Relaxed structures from a DFT study of an adlayer of NH on Co(0001)

They can include metastable forms and reference structures, such as a clean host or a free molecule. Learned potentials proposed many of the starting structures, and made any amorphous part.

A slab (Co64HN, net moment 103.8 μB), relaxed in rev-vdW-DF2 with the first 32 atoms held:
66
Lattice="9.913 0 0 -4.9565 8.5849 0 0 0 22.5" pbc="T T F"
Co 0 1.431 6
Co 2.478 1.431 6
Co 4.957 1.431 6
Co 7.435 1.431 6
Co -1.239 3.577 6
Co 1.239 3.577 6
Co 3.717 3.577 6
Co 6.196 3.577 6
Co -2.478 5.723 6
Co 0 5.723 6
Co 2.478 5.723 6
Co 4.957 5.723 6
Co -3.717 7.87 6
Co -1.239 7.87 6
Co 1.239 7.87 6
Co 3.717 7.87 6
Co 1.239 0.715 8.001
Co 3.717 0.715 8.001
Co 6.196 0.715 8.001
Co 8.674 0.715 8.001
Co 0 2.862 8.001
Co 2.478 2.862 8.001
Co 4.957 2.862 8.001
Co 7.435 2.862 8.001
Co -1.239 5.008 8.001
Co 1.239 5.008 8.001
Co 3.717 5.008 8.001
Co 6.196 5.008 8.001
Co -2.478 7.154 8.001
Co 0 7.154 8.001
Co 2.478 7.154 8.001
Co 4.957 7.154 8.001
Co 0.002 1.431 10.046
Co 2.484 1.427 10.037
Co 4.964 1.428 10.036
Co 7.446 1.432 10.046
Co -1.233 3.573 10.04
Co 1.24 3.575 10.046
Co 3.724 3.573 10.037
Co 6.207 3.577 10.047
Co -2.472 5.713 10.047
Co 0.004 5.712 10.046
Co 2.485 5.721 10.039
Co 4.96 5.721 10.041
Co -3.71 7.866 10.037
Co -1.233 7.864 10.036
Co 1.243 7.867 10.036
Co 3.722 7.864 10.039
Co 1.247 0.714 11.977
Co 3.724 0.712 11.979
Co 6.201 0.714 11.975
Co 8.68 0.677 11.978
Co 7.393 2.833 12.049
Co 2.484 2.856 11.977
Co 4.962 2.857 11.976
Co 1.275 5.022 11.978
Co 3.721 5 11.982
Co 6.167 5.024 11.979
Co -1.235 5.059 12.049
Co -2.471 7.151 11.976
Co 0.004 7.15 11.975
Co 2.477 7.155 11.98
Co 4.965 7.155 11.982
Co 0.054 2.83 12.054
N -1.238 3.577 13.16
H -1.249 3.582 14.187

A slab (Co64HN, net moment 103.9 μB), relaxed in rev-vdW-DF2 with the first 32 atoms held:
66
Lattice="9.913 0 0 -4.9565 8.5849 0 0 0 22.5" pbc="T T F"
Co 0 1.431 6
Co 2.478 1.431 6
Co 4.957 1.431 6
Co 7.435 1.431 6
Co -1.239 3.577 6
Co 1.239 3.577 6
Co 3.717 3.577 6
Co 6.196 3.577 6
Co -2.478 5.723 6
Co 0 5.723 6
Co 2.478 5.723 6
Co 4.957 5.723 6
Co -3.717 7.87 6
Co -1.239 7.87 6
Co 1.239 7.87 6
Co 3.717 7.87 6
Co 1.239 0.715 8.001
Co 3.717 0.715 8.001
Co 6.196 0.715 8.001
Co 8.674 0.715 8.001
Co 0 2.862 8.001
Co 2.478 2.862 8.001
Co 4.957 2.862 8.001
Co 7.435 2.862 8.001
Co -1.239 5.008 8.001
Co 1.239 5.008 8.001
Co 3.717 5.008 8.001
Co 6.196 5.008 8.001
Co -2.478 7.154 8.001
Co 0 7.154 8.001
Co 2.478 7.154 8.001
Co 4.957 7.154 8.001
Co 0.007 1.426 10.03
Co 2.485 1.427 10.027
Co 4.962 1.424 10.031
Co 7.441 1.427 10.039
Co -1.234 3.576 10.031
Co 6.204 3.576 10.031
Co -2.473 5.721 10.042
Co 0.005 5.72 10.029
Co 4.963 5.719 10.027
Co -3.711 7.866 10.04
Co -1.234 7.866 10.042
Co 1.242 7.866 10.031
Co 3.725 7.866 10.03
Co 1.248 3.577 10.063
Co 3.722 3.574 10.063
Co 2.483 5.715 10.063
Co 1.245 0.719 11.972
Co 3.722 0.717 11.974
Co 6.2 0.712 11.973
Co 8.682 0.711 11.974
Co -0.022 2.845 11.973
Co 4.99 2.842 11.975
Co 7.44 2.86 11.973
Co -1.23 5.004 11.974
Co 6.197 5.003 11.974
Co 0.008 7.149 11.974
Co 4.957 7.147 11.972
Co -2.474 7.152 11.985
Co 2.482 7.182 11.973
Co 2.484 2.835 12.072
Co 1.221 5.018 12.078
Co 3.743 5.016 12.072
N 2.49 4.286 13.232
H 2.503 4.278 14.257

A slab (Co64H4N4, net moment 100 μB), relaxed in rev-vdW-DF2 with the first 32 atoms held:
72
Lattice="9.913 0 0 -4.9565 8.5849 0 0 0 22.5" pbc="T T F"
Co 0 1.431 6
Co 2.478 1.431 6
Co 4.957 1.431 6
Co 7.435 1.431 6
Co -1.239 3.577 6
Co 1.239 3.577 6
Co 3.717 3.577 6
Co 6.196 3.577 6
Co -2.478 5.723 6
Co 0 5.723 6
Co 2.478 5.723 6
Co 4.957 5.723 6
Co -3.717 7.87 6
Co -1.239 7.87 6
Co 1.239 7.87 6
Co 3.717 7.87 6
Co 1.239 0.715 8.001
Co 3.717 0.715 8.001
Co 6.196 0.715 8.001
Co 8.674 0.715 8.001
Co 0 2.862 8.001
Co 2.478 2.862 8.001
Co 4.957 2.862 8.001
Co 7.435 2.862 8.001
Co -1.239 5.008 8.001
Co 1.239 5.008 8.001
Co 3.717 5.008 8.001
Co 6.196 5.008 8.001
Co -2.478 7.154 8.001
Co 0 7.154 8.001
Co 2.478 7.154 8.001
Co 4.957 7.154 8.001
Co 0.001 1.43 10.042
Co 2.479 1.431 10.042
Co 4.958 1.43 10.042
Co 7.436 1.431 10.042
Co -1.238 3.577 10.042
Co 1.24 3.577 10.01
Co 3.718 3.577 10.042
Co 6.197 3.577 10.01
Co -2.477 5.723 10.042
Co 0.001 5.723 10.042
Co 2.48 5.723 10.042
Co 4.957 5.723 10.042
Co -3.717 7.869 10.042
Co -1.238 7.869 10.01
Co 1.24 7.869 10.042
Co 3.718 7.869 10.01
Co 1.24 0.715 11.948
Co 6.197 0.715 11.948
Co -1.238 5.007 11.948
Co 3.718 5.007 11.948
Co 3.719 0.771 12.03
Co 8.676 0.771 12.03
Co -0.047 2.833 12.03
Co 2.527 2.833 12.03
Co 4.909 2.833 12.029
Co 7.484 2.833 12.03
Co 1.241 5.064 12.03
Co 6.197 5.064 12.03
Co -2.526 7.125 12.03
Co 0.049 7.126 12.03
Co 2.431 7.125 12.03
Co 5.006 7.126 12.03
N 1.235 3.579 13.127
N 6.192 3.58 13.126
N -1.243 7.872 13.126
N 3.712 7.872 13.125
H 1.233 3.58 14.153
H 6.19 3.581 14.152
H -1.246 7.873 14.152
H 3.71 7.873 14.151

A slab (Co64H4N4, net moment 100.9 μB), relaxed in rev-vdW-DF2 with the first 32 atoms held:
72
Lattice="9.913 0 0 -4.9565 8.5849 0 0 0 22.5" pbc="T T F"
Co 0 1.431 6
Co 2.478 1.431 6
Co 4.957 1.431 6
Co 7.435 1.431 6
Co -1.239 3.577 6
Co 1.239 3.577 6
Co 3.717 3.577 6
Co 6.196 3.577 6
Co -2.478 5.723 6
Co 0 5.723 6
Co 2.478 5.723 6
Co 4.957 5.723 6
Co -3.717 7.87 6
Co -1.239 7.87 6
Co 1.239 7.87 6
Co 3.717 7.87 6
Co 1.239 0.715 8.001
Co 3.717 0.715 8.001
Co 6.196 0.715 8.001
Co 8.674 0.715 8.001
Co 0 2.862 8.001
Co 2.478 2.862 8.001
Co 4.957 2.862 8.001
Co 7.435 2.862 8.001
Co -1.239 5.008 8.001
Co 1.239 5.008 8.001
Co 3.717 5.008 8.001
Co 6.196 5.008 8.001
Co -2.478 7.154 8.001
Co 0 7.154 8.001
Co 2.478 7.154 8.001
Co 4.957 7.154 8.001
Co 0.001 1.426 10.018
Co 2.479 1.432 10.037
Co 4.958 1.425 10.018
Co 7.436 1.431 10.037
Co -1.229 3.576 10.04
Co 1.236 3.575 10.04
Co 3.727 3.576 10.04
Co 6.192 3.575 10.04
Co -2.477 5.724 10.037
Co 0.001 5.718 10.018
Co 2.48 5.724 10.037
Co 4.958 5.718 10.018
Co -3.721 7.867 10.04
Co -1.229 7.869 10.04
Co 1.236 7.867 10.04
Co 3.727 7.869 10.04
Co 2.482 2.888 11.946
Co 7.438 2.888 11.946
Co -2.475 7.181 11.946
Co 2.482 7.181 11.946
Co 1.287 0.678 12.028
Co 3.668 0.681 12.026
Co 6.244 0.678 12.028
Co 8.625 0.681 12.026
Co 0.003 2.863 12.027
Co 4.959 2.863 12.027
Co -1.288 4.973 12.026
Co 1.287 4.97 12.028
Co 3.668 4.973 12.026
Co 6.244 4.97 12.029
Co 0.003 7.156 12.027
Co 4.959 7.156 12.027
N -0.003 1.385 13.146
N 4.953 1.387 13.147
N -0.004 5.679 13.147
N 4.953 5.678 13.146
H -0.005 1.371 14.172
H 4.95 1.374 14.173
H -0.006 5.666 14.173
H 4.95 5.663 14.172

A slab (Co64H4N4, net moment 99.7 μB), relaxed in rev-vdW-DF2 with the first 32 atoms held:
72
Lattice="9.913 0 0 -4.9565 8.5849 0 0 0 22.5" pbc="T T F"
Co 0 1.431 6
Co 2.478 1.431 6
Co 4.957 1.431 6
Co 7.435 1.431 6
Co -1.239 3.577 6
Co 1.239 3.577 6
Co 3.717 3.577 6
Co 6.196 3.577 6
Co -2.478 5.723 6
Co 0 5.723 6
Co 2.478 5.723 6
Co 4.957 5.723 6
Co -3.717 7.87 6
Co -1.239 7.87 6
Co 1.239 7.87 6
Co 3.717 7.87 6
Co 1.239 0.715 8.001
Co 3.717 0.715 8.001
Co 6.196 0.715 8.001
Co 8.674 0.715 8.001
Co 0 2.862 8.001
Co 2.478 2.862 8.001
Co 4.957 2.862 8.001
Co 7.435 2.862 8.001
Co -1.239 5.008 8.001
Co 1.239 5.008 8.001
Co 3.717 5.008 8.001
Co 6.196 5.008 8.001
Co -2.478 7.154 8.001
Co 0 7.154 8.001
Co 2.478 7.154 8.001
Co 4.957 7.154 8.001
Co 4.958 1.437 10.022
Co 7.438 1.437 10.022
Co -1.234 3.574 10.006
Co 3.716 3.573 10.008
Co 6.197 3.579 10.045
Co -2.48 5.721 10.045
Co -0.004 5.718 10.022
Co 2.485 5.718 10.021
Co 4.959 5.722 10.046
Co -3.715 7.873 10.008
Co -1.244 7.865 10.022
Co 1.24 7.869 10.015
Co 3.725 7.867 10.021
Co 0.008 1.433 10.059
Co 2.474 1.433 10.061
Co 1.242 3.569 10.059
Co 3.783 0.678 11.944
Co 8.615 0.681 11.944
Co 1.239 5.076 11.944
Co 6.199 0.709 11.957
Co 5.009 2.829 12.022
Co 7.388 2.834 12.021
Co 6.196 5.008 11.954
Co -1.238 5.062 12.021
Co 3.716 5.063 12.023
Co -2.424 7.125 12.022
Co 4.908 7.128 12.023
Co 0.007 7.154 11.957
Co 2.475 7.156 11.955
Co 1.243 0.733 12.138
Co 2.465 2.849 12.138
Co 0.02 2.85 12.136
N -1.31 3.618 13.159
N 3.792 3.617 13.163
N -3.714 7.785 13.163
N 1.241 2.145 13.304
H -1.372 3.654 14.183
H 3.846 3.653 14.188
H -3.718 7.721 14.188
H 1.246 2.142 14.332

A slab (Co64H4N4, net moment 100.6 μB), relaxed in rev-vdW-DF2 with the first 32 atoms held:
72
Lattice="9.913 0 0 -4.9565 8.5849 0 0 0 22.5" pbc="T T F"
Co 0 1.431 6
Co 2.478 1.431 6
Co 4.957 1.431 6
Co 7.435 1.431 6
Co -1.239 3.577 6
Co 1.239 3.577 6
Co 3.717 3.577 6
Co 6.196 3.577 6
Co -2.478 5.723 6
Co 0 5.723 6
Co 2.478 5.723 6
Co 4.957 5.723 6
Co -3.717 7.87 6
Co -1.239 7.87 6
Co 1.239 7.87 6
Co 3.717 7.87 6
Co 1.239 0.715 8.001
Co 3.717 0.715 8.001
Co 6.196 0.715 8.001
Co 8.674 0.715 8.001
Co 0 2.862 8.001
Co 2.478 2.862 8.001
Co 4.957 2.862 8.001
Co 7.435 2.862 8.001
Co -1.239 5.008 8.001
Co 1.239 5.008 8.001
Co 3.717 5.008 8.001
Co 6.196 5.008 8.001
Co -2.478 7.154 8.001
Co 0 7.154 8.001
Co 2.478 7.154 8.001
Co 4.957 7.154 8.001
Co 0 1.426 10.014
Co 2.482 1.423 10.024
Co 4.96 1.429 10.04
Co 7.437 1.426 10.033
Co 1.239 3.577 10.036
Co 3.726 3.577 10.024
Co 6.197 3.581 10.011
Co -2.47 5.718 10.035
Co 2.482 5.726 10.014
Co 4.958 5.723 10.044
Co -3.716 7.869 10.044
Co -1.242 7.867 10.011
Co 1.244 7.87 10.033
Co 3.722 7.867 10.014
Co -1.24 3.576 10.062
Co 0 5.725 10.062
Co 6.197 0.714 11.945
Co 1.238 0.757 11.942
Co 3.681 4.989 11.942
Co 3.714 0.777 12.026
Co 8.682 0.775 12.017
Co 4.902 2.834 12.026
Co 7.446 2.812 12.027
Co 2.498 2.85 11.954
Co -1.216 4.995 12.048
Co 6.201 5.064 12.026
Co -2.524 7.121 12.026
Co 2.43 7.117 12.018
Co 5.008 7.125 12.034
Co 0.049 7.169 12.027
Co -0.004 2.831 12.052
Co 1.264 5.027 12.052
N 6.164 3.587 13.13
N -1.264 7.892 13.13
N 3.703 7.878 13.118
N 0.055 4.261 13.213
H 3.7 7.879 14.144
H 6.162 3.599 14.156
H 0.082 4.245 14.237
H -1.275 7.888 14.156

A slab (Co64H6N6, net moment 96.1 μB), relaxed in rev-vdW-DF2 with the first 32 atoms held:
76
Lattice="9.913 0 0 -4.9565 8.5849 0 0 0 22.5" pbc="T T F"
Co 0 1.431 6
Co 2.478 1.431 6
Co 4.957 1.431 6
Co 7.435 1.431 6
Co -1.239 3.577 6
Co 1.239 3.577 6
Co 3.717 3.577 6
Co 6.196 3.577 6
Co -2.478 5.723 6
Co 0 5.723 6
Co 2.478 5.723 6
Co 4.957 5.723 6
Co -3.717 7.87 6
Co -1.239 7.87 6
Co 1.239 7.87 6
Co 3.717 7.87 6
Co 1.239 0.715 8.001
Co 3.717 0.715 8.001
Co 6.196 0.715 8.001
Co 8.674 0.715 8.001
Co 0 2.862 8.001
Co 2.478 2.862 8.001
Co 4.957 2.862 8.001
Co 7.435 2.862 8.001
Co -1.239 5.008 8.001
Co 1.239 5.008 8.001
Co 3.717 5.008 8.001
Co 6.196 5.008 8.001
Co -2.478 7.154 8.001
Co 0 7.154 8.001
Co 2.478 7.154 8.001
Co 4.957 7.154 8.001
Co -0.003 1.423 10.001
Co 2.479 1.43 10.029
Co 4.96 1.433 10.019
Co 7.427 1.437 10
Co -1.254 3.586 10.047
Co 1.245 3.583 10.001
Co 3.713 3.585 9.999
Co 6.192 3.566 10.036
Co -2.471 5.732 10.036
Co -0.009 5.727 10
Co 4.949 5.728 10.037
Co -3.726 7.869 9.999
Co -1.239 7.866 10.019
Co 1.245 7.866 10.022
Co 2.476 5.716 10.058
Co 3.723 7.875 10.058
Co 3.739 0.703 11.935
Co 0.041 2.838 11.909
Co 6.148 0.689 12.005
Co 1.217 0.777 12.004
Co 8.671 0.764 11.99
Co 2.414 2.85 12.004
Co 4.917 2.834 11.992
Co 1.196 4.985 11.99
Co 6.237 4.984 11.965
Co 2.495 7.145 12.013
Co -2.474 7.202 11.992
Co -0.001 7.209 12.005
Co 7.407 2.881 12.149
Co -1.27 5.022 12.15
Co 3.713 5.02 12.137
Co 4.944 7.153 12.137
N 7.393 1.363 13.177
N 3.666 3.504 13.174
N 0.038 5.794 13.177
N -3.68 7.951 13.174
N 7.367 4.332 13.265
N 3.675 6.463 13.261
H 7.388 1.283 14.201
H 3.654 3.435 14.198
H 0.105 5.837 14.201
H -3.626 7.996 14.198
H 7.311 4.364 14.29
H 3.649 6.478 14.288

A slab (Co64H6N6, net moment 96.8 μB), relaxed in rev-vdW-DF2 with the first 32 atoms held:
76
Lattice="9.913 0 0 -4.9565 8.5849 0 0 0 22.5" pbc="T T F"
Co 0 1.431 6
Co 2.478 1.431 6
Co 4.957 1.431 6
Co 7.435 1.431 6
Co -1.239 3.577 6
Co 1.239 3.577 6
Co 3.717 3.577 6
Co 6.196 3.577 6
Co -2.478 5.723 6
Co 0 5.723 6
Co 2.478 5.723 6
Co 4.957 5.723 6
Co -3.717 7.87 6
Co -1.239 7.87 6
Co 1.239 7.87 6
Co 3.717 7.87 6
Co 1.239 0.715 8.001
Co 3.717 0.715 8.001
Co 6.196 0.715 8.001
Co 8.674 0.715 8.001
Co 0 2.862 8.001
Co 2.478 2.862 8.001
Co 4.957 2.862 8.001
Co 7.435 2.862 8.001
Co -1.239 5.008 8.001
Co 1.239 5.008 8.001
Co 3.717 5.008 8.001
Co 6.196 5.008 8.001
Co -2.478 7.154 8.001
Co 0 7.154 8.001
Co 2.478 7.154 8.001
Co 4.957 7.154 8.001
Co 2.478 1.43 9.989
Co 7.435 1.43 9.989
Co -1.241 3.578 10.023
Co 1.241 3.578 10.024
Co 3.716 3.578 10.025
Co 6.197 3.579 10.023
Co -2.478 5.721 10.008
Co 0 5.728 9.99
Co 2.478 5.72 10.008
Co 4.956 5.728 9.99
Co -3.727 7.878 10.037
Co -1.23 7.878 10.037
Co 1.229 7.878 10.037
Co 3.727 7.878 10.037
Co 0 1.423 10.054
Co 4.957 1.423 10.054
Co 0 2.896 11.924
Co 4.956 2.896 11.925
Co -2.478 7.123 11.905
Co 2.478 7.124 11.905
Co 2.478 2.92 12.004
Co 7.435 2.919 12.002
Co -1.287 4.982 12.006
Co 1.288 4.983 12.007
Co 3.669 4.983 12.008
Co 6.244 4.982 12.006
Co 1.223 0.71 12.121
Co 3.734 0.71 12.12
Co 6.179 0.709 12.12
Co 8.691 0.71 12.12
Co 0 7.166 12.118
Co 4.957 7.166 12.119
N 2.479 1.521 13.187
N 7.435 1.522 13.187
N -0.001 5.64 13.154
N 4.957 5.639 13.154
N 0 8.581 13.282
N 4.957 8.582 13.282
H 2.479 1.579 14.213
H 7.434 1.581 14.212
H -0.001 5.586 14.179
H 4.958 5.585 14.179
H 0 0.002 14.31
H 4.956 0 14.309

A slab (Co64H6N6, net moment 97.5 μB), relaxed in rev-vdW-DF2 with the first 32 atoms held:
76
Lattice="9.913 0 0 -4.9565 8.5849 0 0 0 22.5" pbc="T T F"
Co 0 1.431 6
Co 2.478 1.431 6
Co 4.957 1.431 6
Co 7.435 1.431 6
Co -1.239 3.577 6
Co 1.239 3.577 6
Co 3.717 3.577 6
Co 6.196 3.577 6
Co -2.478 5.723 6
Co 0 5.723 6
Co 2.478 5.723 6
Co 4.957 5.723 6
Co -3.717 7.87 6
Co -1.239 7.87 6
Co 1.239 7.87 6
Co 3.717 7.87 6
Co 1.239 0.715 8.001
Co 3.717 0.715 8.001
Co 6.196 0.715 8.001
Co 8.674 0.715 8.001
Co 0 2.862 8.001
Co 2.478 2.862 8.001
Co 4.957 2.862 8.001
Co 7.435 2.862 8.001
Co -1.239 5.008 8.001
Co 1.239 5.008 8.001
Co 3.717 5.008 8.001
Co 6.196 5.008 8.001
Co -2.478 7.154 8.001
Co 0 7.154 8.001
Co 2.478 7.154 8.001
Co 4.957 7.154 8.001
Co 0.001 1.424 10.039
Co 4.959 1.441 10.02
Co 7.428 1.435 10.005
Co -1.236 3.575 10.012
Co 1.245 3.579 10.039
Co 3.712 3.58 9.993
Co 6.188 3.569 10.02
Co -2.475 5.733 10.02
Co -0.007 5.727 10.005
Co 2.479 5.717 10.039
Co -3.722 7.872 9.993
Co -1.246 7.862 10.02
Co 1.242 7.868 10.012
Co 3.724 7.872 10.039
Co 2.469 1.436 10.052
Co 4.947 5.729 10.052
Co 3.768 0.686 11.924
Co 6.246 4.979 11.924
Co 6.143 0.69 12.004
Co 8.64 0.735 12.002
Co 0.009 2.856 11.994
Co 4.959 2.86 11.998
Co 7.43 2.92 12.003
Co -1.292 4.983 12.003
Co 1.205 5.027 12.002
Co 2.487 7.149 11.995
Co -2.476 7.153 11.998
Co -0.005 7.212 12.004
Co 1.229 0.732 12.121
Co 2.458 2.862 12.121
Co 3.707 5.025 12.121
Co 4.937 7.154 12.122
N 7.358 1.475 13.136
N -0.077 5.768 13.136
N 3.764 3.55 13.207
N -3.671 7.842 13.208
N 1.184 2.178 13.251
N 3.662 6.47 13.251
H 7.329 1.492 14.162
H 3.804 3.526 14.234
H -0.106 5.784 14.162
H -3.631 7.82 14.235
H 1.171 2.185 14.277
H 3.649 6.478 14.277

A slab (Co64H6N6, net moment 96.9 μB), relaxed in rev-vdW-DF2 with the first 32 atoms held:
76
Lattice="9.913 0 0 -4.9565 8.5849 0 0 0 22.5" pbc="T T F"
Co 0 1.431 6
Co 2.478 1.431 6
Co 4.957 1.431 6
Co 7.435 1.431 6
Co -1.239 3.577 6
Co 1.239 3.577 6
Co 3.717 3.577 6
Co 6.196 3.577 6
Co -2.478 5.723 6
Co 0 5.723 6
Co 2.478 5.723 6
Co 4.957 5.723 6
Co -3.717 7.87 6
Co -1.239 7.87 6
Co 1.239 7.87 6
Co 3.717 7.87 6
Co 1.239 0.715 8.001
Co 3.717 0.715 8.001
Co 6.196 0.715 8.001
Co 8.674 0.715 8.001
Co 0 2.862 8.001
Co 2.478 2.862 8.001
Co 4.957 2.862 8.001
Co 7.435 2.862 8.001
Co -1.239 5.008 8.001
Co 1.239 5.008 8.001
Co 3.717 5.008 8.001
Co 6.196 5.008 8.001
Co -2.478 7.154 8.001
Co 0 7.154 8.001
Co 2.478 7.154 8.001
Co 4.957 7.154 8.001
Co 0.005 1.428 10.046
Co 2.477 1.434 10.043
Co 4.955 1.439 9.99
Co 7.448 1.434 10.036
Co -1.236 3.564 10.036
Co 1.236 3.578 9.988
Co 3.723 3.576 10.014
Co 6.202 3.573 9.995
Co -2.486 5.721 9.99
Co 0.012 5.718 10.026
Co 4.96 5.719 10.014
Co -3.721 7.868 10.044
Co -1.237 7.868 10.007
Co 1.249 7.862 10.026
Co 3.715 7.872 9.989
Co 2.471 5.728 10.055
Co 6.133 0.716 11.9
Co 3.744 4.992 11.923
Co -1.271 5.061 11.9
Co 1.302 0.678 12.022
Co 3.748 0.732 12.025
Co 4.905 2.832 12.001
Co 2.525 2.872 11.995
Co 6.197 5.068 12.001
Co -2.477 7.12 12.025
Co 0.008 7.149 12.02
Co 4.971 7.108 11.995
Co 8.681 0.734 12.109
Co -0.012 2.847 12.11
Co 7.44 2.858 12.118
Co 1.232 5.03 12.126
Co 2.455 7.15 12.126
N 6.114 3.625 13.142
N 1.301 3.543 13.188
N 3.778 7.834 13.187
N -2.395 8.538 13.199
N 8.671 2.148 13.272
N 1.186 6.47 13.261
H 1.346 3.509 14.213
H 6.061 3.655 14.167
H 3.83 7.811 14.213
H -2.358 8.517 14.223
H -1.229 2.141 14.3
H 1.158 6.487 14.287

A slab (Co64H8N8, net moment 93.3 μB), relaxed in rev-vdW-DF2 with the first 32 atoms held:
80
Lattice="9.913 0 0 -4.9565 8.5849 0 0 0 22.5" pbc="T T F"
Co 0 1.431 6
Co 2.478 1.431 6
Co 4.957 1.431 6
Co 7.435 1.431 6
Co -1.239 3.577 6
Co 1.239 3.577 6
Co 3.717 3.577 6
Co 6.196 3.577 6
Co -2.478 5.723 6
Co 0 5.723 6
Co 2.478 5.723 6
Co 4.957 5.723 6
Co -3.717 7.87 6
Co -1.239 7.87 6
Co 1.239 7.87 6
Co 3.717 7.87 6
Co 1.239 0.715 8.001
Co 3.717 0.715 8.001
Co 6.196 0.715 8.001
Co 8.674 0.715 8.001
Co 0 2.862 8.001
Co 2.478 2.862 8.001
Co 4.957 2.862 8.001
Co 7.435 2.862 8.001
Co -1.239 5.008 8.001
Co 1.239 5.008 8.001
Co 3.717 5.008 8.001
Co 6.196 5.008 8.001
Co -2.478 7.154 8.001
Co 0 7.154 8.001
Co 2.478 7.154 8.001
Co 4.957 7.154 8.001
Co 0.008 1.434 10.017
Co 2.466 1.438 9.983
Co 4.958 1.422 10.017
Co 7.427 1.435 10.032
Co -1.252 3.584 9.983
Co 1.24 3.569 10.017
Co 3.71 3.581 10.032
Co 6.203 3.58 10.017
Co -2.477 5.715 10.017
Co -0.008 5.728 10.032
Co 2.486 5.727 10.017
Co 4.944 5.731 9.983
Co -3.725 7.874 10.032
Co -1.231 7.873 10.017
Co 1.226 7.877 9.983
Co 3.719 7.861 10.017
Co 3.669 0.743 11.942
Co -0.048 2.889 11.942
Co 6.147 5.036 11.942
Co 2.43 7.182 11.942
Co 8.711 0.694 11.958
Co 4.993 2.841 11.958
Co 1.276 4.987 11.958
Co -2.441 7.133 11.958
Co 1.213 0.72 12.115
Co 6.178 0.736 12.117
Co 2.461 2.882 12.117
Co 7.409 2.866 12.115
Co -1.256 5.028 12.117
Co 3.692 5.013 12.115
Co -0.026 7.159 12.115
Co 4.939 7.174 12.118
N 9.858 0.033 13.245
N 2.515 1.408 13.201
N 6.141 2.179 13.244
N -1.202 3.555 13.201
N 2.423 4.325 13.245
N 4.994 5.701 13.201
N -1.294 6.472 13.245
N 1.276 7.847 13.201
H 2.559 1.381 14.228
H -1.159 3.527 14.228
H 5.037 5.673 14.228
H 1.319 7.82 14.228
H 9.84 0.045 14.272
H 6.123 2.192 14.271
H 2.405 4.338 14.271
H -1.312 6.485 14.272

A slab (Co64H8N8, net moment 94 μB), relaxed in rev-vdW-DF2 with the first 32 atoms held:
80
Lattice="9.913 0 0 -4.9565 8.5849 0 0 0 22.5" pbc="T T F"
Co 0 1.431 6
Co 2.478 1.431 6
Co 4.957 1.431 6
Co 7.435 1.431 6
Co -1.239 3.577 6
Co 1.239 3.577 6
Co 3.717 3.577 6
Co 6.196 3.577 6
Co -2.478 5.723 6
Co 0 5.723 6
Co 2.478 5.723 6
Co 4.957 5.723 6
Co -3.717 7.87 6
Co -1.239 7.87 6
Co 1.239 7.87 6
Co 3.717 7.87 6
Co 1.239 0.715 8.001
Co 3.717 0.715 8.001
Co 6.196 0.715 8.001
Co 8.674 0.715 8.001
Co 0 2.862 8.001
Co 2.478 2.862 8.001
Co 4.957 2.862 8.001
Co 7.435 2.862 8.001
Co -1.239 5.008 8.001
Co 1.239 5.008 8.001
Co 3.717 5.008 8.001
Co 6.196 5.008 8.001
Co -2.478 7.154 8.001
Co 0 7.154 8.001
Co 2.478 7.154 8.001
Co 4.957 7.154 8.001
Co 0 1.415 10.022
Co 2.478 1.43 9.972
Co 4.956 1.415 10.023
Co 7.434 1.43 9.971
Co -1.253 3.584 10.022
Co 1.252 3.584 10.022
Co 3.704 3.584 10.022
Co 6.208 3.584 10.022
Co -2.479 5.707 10.022
Co 0 5.723 9.972
Co 2.478 5.708 10.022
Co 4.956 5.723 9.972
Co -3.731 7.877 10.022
Co -1.226 7.877 10.023
Co 1.226 7.876 10.023
Co 3.73 7.876 10.022
Co 0 2.861 11.88
Co 4.956 2.861 11.88
Co -2.479 7.153 11.88
Co 2.478 7.153 11.88
Co 1.225 0.707 12.095
Co 3.731 0.707 12.096
Co 6.182 0.707 12.095
Co 8.687 0.707 12.095
Co 2.478 2.877 12.095
Co 7.435 2.877 12.095
Co -1.253 5 12.095
Co 1.252 5 12.095
Co 3.703 4.999 12.095
Co 6.209 4.999 12.095
Co 0 7.169 12.096
Co 4.956 7.169 12.095
N 2.478 1.43 13.21
N 7.435 1.43 13.209
N 0 5.722 13.21
N 4.956 5.722 13.21
N 4.957 0 13.253
N 9.912 -0.001 13.253
N 2.478 4.292 13.253
N 7.434 4.291 13.253
H 2.478 1.431 14.238
H 7.435 1.431 14.238
H 0 5.722 14.238
H 4.956 5.723 14.238
H 4.957 0 14.282
H 9.912 -0.001 14.281
H 2.478 4.292 14.281
H 7.434 4.291 14.281
